Relaxed structures from a DFT study of these cases:
- HfCl4 adsorbed on a full inhibitor layer of methanesulfonic acid (bound by MeSO3H + NH2* → CH3SO3* + NH3; 3.4 per nm²) on amorphous Si3N4 with 4.3 NH2 and 4.3 NH per nm²
- the reaction [CH3O3S]* + HfCl4 → Cl* + [CH3O3S]HfCl3 at a full inhibitor layer of methanesulfonic acid (bound by MeSO3H + NH2* → CH3SO3* + NH3; 3.4 per nm²) on amorphous Si3N4 with 4.3 NH2 and 4.3 NH per nm²
- the reaction N-H* + HfCl4 → N-HfCl3* + HCl at a full inhibitor layer of methanesulfonic acid (bound by MeSO3H + NH2* → CH3SO3* + NH3; 3.4 per nm²) on amorphous Si3N4 with 4.3 NH2 and 4.3 NH per nm²
- HfCl4 adsorbed on a full inhibitor layer of methanesulfonic acid (bound by MeSO3H + NH2* → CH3SO3* + NH3; 3.4 per nm²), less one molecule per cell, on amorphous Si3N4 with 4.3 NH2 and 4.3 NH per nm²
- the reaction N-H* + HfCl4 → N-HfCl3* + HCl at a full inhibitor layer of methanesulfonic acid (bound by MeSO3H + NH2* → CH3SO3* + NH3; 3.4 per nm²), less one molecule per cell, on amorphous Si3N4 with 4.3 NH2 and 4.3 NH per nm²
- the reaction [CH3O3S]* + HfCl4 → Cl* + [CH3O3S]HfCl3 at a full inhibitor layer of methanesulfonic acid (bound by MeSO3H + NH2* → CH3SO3* + NH3; 3.4 per nm²), less one molecule per cell, on amorphous Si3N4 with 4.3 NH2 and 4.3 NH per nm²

They can include metastable forms and reference structures, such as a clean host or a free molecule. Learned potentials proposed many of the starting structures, and made any amorphous part.

A slab (C2ClH28N43O6S2Si31), relaxed in r2SCAN+rVV10 with the first 39 atoms held:
113
Lattice="10.7284 0 0 0.5929 10.8538 0 0 0 27.5" pbc="T T F"
H 2.188 4.547 6
H 5.754 2.33 6.18
H 10.494 4.261 6.169
H 3.997 7.335 6.398
H 6.981 8.052 6.417
H 3.483 2.948 6.589
H 6.258 10.457 6.727
H 5.228 4.859 6.786
Si 1.007 4.577 6.898
H 1.956 8.568 7.009
H 10.335 1.802 7.178
N 3.734 6.919 7.282
Si 5.192 1.868 7.478
N 3.711 2.662 7.536
N 8.811 6.255 7.483
H 2.967 10.382 7.474
N 5.474 0.144 7.553
H 8.732 0.884 7.605
H 11.187 8.916 7.608
N 0.959 6.191 7.706
Si 7.428 7.49 7.714
N 8.138 0.096 7.828
Si 4.791 5.75 7.882
Si 2.231 7.385 7.867
N 10.335 8.554 8.019
N 1.193 3.546 8.275
Si 10.277 6.88 8.401
N 3.258 10.443 8.433
Si 10.619 2.415 8.501
N 6.178 6.616 8.522
Si 6.697 0.455 8.707
N 6.376 2.136 8.839
Si 2.889 3.427 8.774
Si 9.291 9.658 8.783
Si 8.696 4.95 8.914
N 7.897 8.588 8.904
N 9.094 3.269 8.985
N 3.942 4.813 9.137
N 2.371 7.853 9.543
Si 2.258 0.797 9.613
N 0.536 1.136 9.553
Si 3.482 9.261 9.634
Si 7.498 3.029 9.842
N 9.807 5.949 9.79
N 7.271 4.74 9.884
N 3.063 2.269 10.009
N 4.98 8.639 10.021
Si 6.639 8.922 10.037
Si 6.421 6.196 10.214
N 7.096 10.535 10.345
N 9.634 10.522 10.312
Si 3.923 5.099 10.821
N 3.419 10.565 10.805
Si 10.516 0.264 10.882
Si 1.956 7.071 11.099
N 7.039 7.589 11.09
N 2.287 5.338 11.248
N 5.009 6.288 11.235
N 7.789 2.471 11.46
Si 10.037 5.76 11.458
Si 8.415 10.34 11.515
Si 3.656 2.451 11.63
N 4.615 3.803 11.62
Si 4.699 7.94 11.628
N 0.964 9.683 11.587
N 11.102 7.068 11.744
N 10.534 4.143 11.91
N 3.033 7.988 12.133
N 4.739 1.269 12.236
Si 4.378 10.709 12.25
N 10.486 1.358 12.254
Si 9.422 2.769 12.322
Si 1.47 4.257 12.35
Si 10.637 8.586 12.427
N 8.953 8.862 12.361
H 5.096 4.015 12.493
N 8.708 6.016 12.503
Si 7.931 7.506 12.517
Si 6.458 1.779 12.561
N 2.209 2.704 12.605
N 5.267 9.28 12.6
Si 2.134 9.353 12.822
N 7.373 0.38 12.892
Si 1.265 1.368 13.184
H 8.617 5.383 13.288
N 2.931 10.828 13.306
H 5.521 9.145 13.57
N 6.178 2.888 13.827
O 1.745 5.092 13.805
H 8.085 10.792 13.791
N 8.994 3.139 13.935
N 0.866 8.805 13.856
H 6.972 3.378 14.22
Cl 6.939 7.438 14.351
H 8.729 2.344 14.506
H 5.45 2.681 14.493
H 9.656 3.704 14.46
H 0.99 8.085 14.56
O 0.867 1.752 14.77
S 1.315 5.334 15.278
O 9.522 0.583 15.439
O 10.658 4.995 15.433
O 1.724 6.663 15.636
H 1.729 9.943 15.73
H 2.188 3.216 15.796
S 10.742 1.13 15.956
H 3.374 4.555 16.033
C 2.347 4.222 16.169
C 1.636 10.676 16.526
H 2.004 0.238 16.818
O 10.686 2.153 16.952
H 2.048 4.291 17.213
H 1.123 10.245 17.385

A slab (C3Cl4H31HfN43O9S3Si31), relaxed in r2SCAN+rVV10 with the first 39 atoms held:
125
Lattice="10.7284 0 0 0.5929 10.8538 0 0 0 27.5" pbc="T T F"
H 2.188 4.547 6
H 5.754 2.33 6.18
H 10.494 4.261 6.169
H 3.997 7.335 6.398
H 6.981 8.052 6.417
H 3.483 2.948 6.589
H 6.258 10.457 6.727
H 5.228 4.859 6.786
Si 1.007 4.577 6.898
H 1.956 8.568 7.009
H 10.335 1.802 7.178
N 3.734 6.919 7.282
Si 5.192 1.868 7.478
N 3.711 2.662 7.536
N 8.811 6.255 7.483
H 2.967 10.382 7.474
N 5.474 0.144 7.553
H 8.732 0.884 7.605
H 11.187 8.916 7.608
N 0.959 6.191 7.706
Si 7.428 7.49 7.714
N 8.138 0.096 7.828
Si 4.791 5.75 7.882
Si 2.231 7.385 7.867
N 10.335 8.554 8.019
N 1.193 3.546 8.275
Si 10.277 6.88 8.401
N 3.258 10.443 8.433
Si 10.619 2.415 8.501
N 6.178 6.616 8.522
Si 6.697 0.455 8.707
N 6.376 2.136 8.839
Si 2.889 3.427 8.774
Si 9.291 9.658 8.783
Si 8.696 4.95 8.914
N 7.897 8.588 8.904
N 9.094 3.269 8.985
N 3.942 4.813 9.137
N 2.371 7.853 9.543
Si 2.262 0.796 9.614
N 0.54 1.133 9.553
Si 3.486 9.262 9.639
Si 7.496 3.03 9.841
N 9.798 5.963 9.785
N 7.275 4.743 9.892
N 3.072 2.266 10.002
N 4.984 8.641 10.039
Si 6.641 8.921 10.039
Si 6.418 6.196 10.21
N 7.105 10.531 10.346
N 9.646 10.506 10.312
Si 3.932 5.091 10.832
N 3.429 10.566 10.807
Si 10.523 0.259 10.887
Si 1.964 7.072 11.104
N 7.054 7.581 11.084
N 5.014 6.29 11.237
N 2.305 5.341 11.298
Si 10.045 5.752 11.444
N 7.791 2.472 11.455
Si 8.425 10.335 11.516
Si 3.676 2.441 11.619
N 4.646 3.789 11.605
Si 4.687 7.937 11.643
N 0.967 9.691 11.624
N 11.108 7.061 11.739
N 10.53 4.11 11.781
N 3.027 7.999 12.132
N 4.75 1.257 12.234
N 10.491 1.365 12.246
Si 9.427 2.774 12.271
Si 1.439 4.218 12.311
Si 4.388 10.699 12.261
Si 10.656 8.574 12.439
N 8.973 8.855 12.376
H 5.05 4.024 12.51
N 8.757 6.028 12.545
Si 7.962 7.503 12.482
Si 6.466 1.775 12.566
N 2.227 2.696 12.585
N 5.274 9.258 12.631
N 7.378 0.372 12.877
Si 2.144 9.354 12.853
H 8.485 5.253 13.149
Si 1.273 1.37 13.177
N 2.937 10.833 13.309
H 5.411 9.109 13.625
N 6.2 2.859 13.844
H 8.133 10.837 13.794
N 9.032 3.295 13.856
O 1.248 4.856 13.883
N 0.885 8.766 13.883
O 7.083 7.57 13.964
H 6.867 3.536 14.178
O 3.567 5.593 14.241
H 9.79 3.744 14.355
H 8.589 2.635 14.482
H 5.444 2.698 14.49
H 1.059 8.018 14.548
O 0.859 1.772 14.747
S 2.324 5.359 14.92
H 9.74 6.79 14.981
O 9.445 0.617 15.177
O 7.277 5.495 15.265
S 7.429 6.909 15.324
H 2.917 3.154 15.457
H 9.215 8.427 15.537
O 1.684 6.424 15.642
C 9.096 7.349 15.659
S 10.544 1.268 15.827
Cl 3.834 8.694 15.93
C 2.522 3.999 16.017
H 1.515 10.091 16.032
Cl 7.297 10.57 16.157
O 6.597 7.588 16.31
H 1.561 3.754 16.465
C 0.736 0.069 16.707
O 10.288 2.409 16.655
H 9.29 7.045 16.688
H 3.234 4.331 16.771
H 1.665 0.508 17.064
Hf 5.64 9.339 17.264
H 0.705 10.613 17.544
Cl 4.031 0.382 18.208
Cl 6.14 8.266 19.269

A slab (C3Cl4H31HfN43O9S3Si31), relaxed in r2SCAN+rVV10 with the first 39 atoms held:
125
Lattice="10.7284 0 0 0.5929 10.8538 0 0 0 27.5" pbc="T T F"
H 2.188 4.547 6
H 5.754 2.33 6.18
H 10.494 4.261 6.169
H 3.997 7.335 6.398
H 6.981 8.052 6.417
H 3.483 2.948 6.589
H 6.258 10.457 6.727
H 5.228 4.859 6.786
Si 1.007 4.577 6.898
H 1.956 8.568 7.009
H 10.335 1.802 7.178
N 3.734 6.919 7.282
Si 5.192 1.868 7.478
N 3.711 2.662 7.536
N 8.811 6.255 7.483
H 2.967 10.382 7.474
N 5.474 0.144 7.553
H 8.732 0.884 7.605
H 11.187 8.916 7.608
N 0.959 6.191 7.706
Si 7.428 7.49 7.714
N 8.138 0.096 7.828
Si 4.791 5.75 7.882
Si 2.231 7.385 7.867
N 10.335 8.554 8.019
N 1.193 3.546 8.275
Si 10.277 6.88 8.401
N 3.258 10.443 8.433
Si 10.619 2.415 8.501
N 6.178 6.616 8.522
Si 6.697 0.455 8.707
N 6.376 2.136 8.839
Si 2.889 3.427 8.774
Si 9.291 9.658 8.783
Si 8.696 4.95 8.914
N 7.897 8.588 8.904
N 9.094 3.269 8.985
N 3.942 4.813 9.137
N 2.371 7.853 9.543
Si 2.263 0.796 9.615
N 0.541 1.136 9.553
Si 3.486 9.262 9.637
Si 7.497 3.028 9.843
N 9.799 5.96 9.789
N 7.275 4.742 9.893
N 3.073 2.265 10.001
N 4.982 8.637 10.03
Si 6.639 8.921 10.037
Si 6.417 6.194 10.208
N 7.102 10.531 10.346
N 9.642 10.516 10.311
Si 3.931 5.091 10.831
N 3.429 10.566 10.809
Si 10.523 0.262 10.884
Si 1.961 7.071 11.101
N 7.057 7.577 11.075
N 5.013 6.29 11.235
N 2.302 5.341 11.293
N 7.795 2.471 11.46
Si 10.043 5.751 11.451
Si 8.423 10.344 11.515
Si 3.677 2.442 11.618
N 4.646 3.791 11.603
Si 4.686 7.935 11.638
N 0.965 9.687 11.605
N 11.104 7.063 11.736
N 10.527 4.112 11.809
N 3.026 7.997 12.129
N 4.752 1.26 12.235
N 10.495 1.359 12.251
Si 9.428 2.766 12.287
Si 1.444 4.222 12.321
Si 4.39 10.702 12.262
Si 10.652 8.578 12.432
N 8.968 8.861 12.372
H 5.048 4.027 12.509
Si 7.96 7.505 12.472
Si 6.465 1.783 12.571
N 2.227 2.696 12.584
N 8.76 6.036 12.559
N 5.273 9.261 12.61
Si 2.139 9.356 12.835
N 7.393 0.387 12.886
Si 1.277 1.37 13.18
H 8.486 5.274 13.176
N 2.936 10.826 13.311
H 5.51 9.151 13.589
N 6.198 2.879 13.837
H 8.068 10.801 13.79
N 9.038 3.248 13.888
O 1.292 4.881 13.887
O 7.034 7.585 13.916
N 0.88 8.778 13.87
H 6.895 3.517 14.188
O 3.645 5.548 14.188
H 9.794 3.707 14.382
H 8.635 2.553 14.506
H 5.451 2.709 14.492
H 1.055 8.034 14.538
O 0.868 1.787 14.747
S 2.399 5.398 14.886
H 9.631 7.03 15.137
O 7.253 5.592 15.331
S 7.308 7.014 15.328
O 9.55 0.531 15.357
H 2.922 3.206 15.526
O 1.819 6.527 15.557
H 8.989 8.652 15.59
Cl 5.995 10.67 15.605
C 8.916 7.576 15.753
S 10.689 1.207 15.909
H 1.838 10.106 15.929
C 2.547 4.086 16.045
O 6.339 7.693 16.185
H 1.576 3.884 16.493
C 1.037 0.035 16.656
O 10.476 2.312 16.793
H 3.26 4.433 16.793
H 9.061 7.332 16.805
H 1.945 0.544 16.975
Hf 5.661 9.324 17.531
H 1.103 10.483 17.518
Cl 3.721 8.058 17.727
Cl 4.33 0.279 18.815
Cl 7.511 8.766 18.842

A slab (C3H31N43O9S3Si31), relaxed in r2SCAN+rVV10 with the first 39 atoms held:
120
Lattice="10.7284 0 0 0.5929 10.8538 0 0 0 25" pbc="T T F"
H 2.188 4.547 6
H 5.754 2.33 6.18
H 10.494 4.261 6.169
H 3.997 7.335 6.398
H 6.981 8.052 6.418
H 3.483 2.948 6.589
H 6.258 10.457 6.727
H 5.228 4.859 6.786
Si 1.007 4.577 6.898
H 1.956 8.568 7.009
H 10.335 1.802 7.179
N 3.734 6.919 7.282
Si 5.192 1.868 7.478
N 3.711 2.662 7.536
N 8.811 6.255 7.483
H 2.967 10.382 7.474
N 5.474 0.144 7.553
H 8.732 0.884 7.606
H 11.187 8.916 7.608
N 0.959 6.191 7.706
Si 7.428 7.49 7.714
N 8.138 0.096 7.828
Si 4.791 5.75 7.882
Si 2.231 7.385 7.867
N 10.335 8.554 8.019
N 1.193 3.546 8.275
Si 10.277 6.88 8.401
N 3.258 10.443 8.433
Si 10.619 2.415 8.501
N 6.178 6.616 8.522
Si 6.697 0.455 8.707
N 6.376 2.136 8.839
Si 2.889 3.427 8.774
Si 9.291 9.658 8.783
Si 8.696 4.95 8.914
N 7.897 8.588 8.904
N 9.094 3.269 8.985
N 3.942 4.813 9.137
N 2.371 7.853 9.543
Si 2.26 0.795 9.615
N 0.538 1.135 9.555
Si 3.485 9.261 9.638
Si 7.497 3.03 9.845
N 9.801 5.958 9.787
N 7.274 4.743 9.889
N 3.07 2.266 10.004
N 4.981 8.638 10.03
Si 6.638 8.92 10.037
Si 6.42 6.197 10.209
N 7.1 10.532 10.349
N 9.638 10.51 10.313
Si 3.934 5.09 10.827
N 3.424 10.565 10.81
Si 10.516 0.261 10.884
Si 1.965 7.068 11.098
N 7.049 7.583 11.079
N 5.014 6.287 11.232
N 2.306 5.338 11.287
N 7.793 2.48 11.465
Si 10.04 5.756 11.452
Si 8.419 10.327 11.519
Si 3.674 2.443 11.62
N 4.652 3.787 11.603
Si 4.696 7.933 11.639
N 0.961 9.69 11.614
N 11.11 7.06 11.734
N 10.533 4.119 11.818
N 3.03 7.992 12.13
N 4.743 1.261 12.243
N 10.485 1.363 12.25
Si 9.424 2.778 12.288
Si 1.448 4.231 12.321
Si 4.383 10.701 12.262
Si 10.649 8.57 12.431
N 8.969 8.851 12.37
H 5.021 4.058 12.51
N 8.753 6.033 12.548
Si 7.943 7.5 12.492
Si 6.461 1.779 12.572
N 2.223 2.699 12.591
N 5.262 9.266 12.618
Si 2.139 9.348 12.835
N 7.353 0.359 12.883
Si 1.268 1.369 13.172
H 8.498 5.282 13.188
N 2.929 10.828 13.314
H 5.534 9.125 13.583
H 7.638 0.051 13.8
N 6.22 2.815 13.891
N 9.033 3.272 13.88
O 1.337 4.917 13.888
O 6.999 7.577 13.884
N 0.882 8.762 13.872
O 3.747 5.384 14.108
H 6.812 3.587 14.16
H 5.343 2.809 14.384
H 9.785 3.721 14.387
H 8.554 2.635 14.502
H 1.063 7.998 14.516
O 0.849 1.776 14.746
S 2.512 5.361 14.842
O 7.159 5.515 15.201
H 9.505 6.974 15.165
O 9.492 0.566 15.323
S 7.155 6.944 15.323
H 2.872 3.143 15.497
O 2.066 6.547 15.515
H 8.844 8.557 15.704
C 8.773 7.474 15.799
H 1.707 10.03 15.837
S 10.655 1.189 15.885
C 2.581 4.053 16.017
O 6.177 7.586 16.14
H 1.606 3.928 16.485
C 1.549 10.801 16.589
H 3.335 4.349 16.745
O 10.487 2.264 16.816
H 8.907 7.167 16.835
H 1.89 0.402 16.908
H 1.004 10.399 17.442
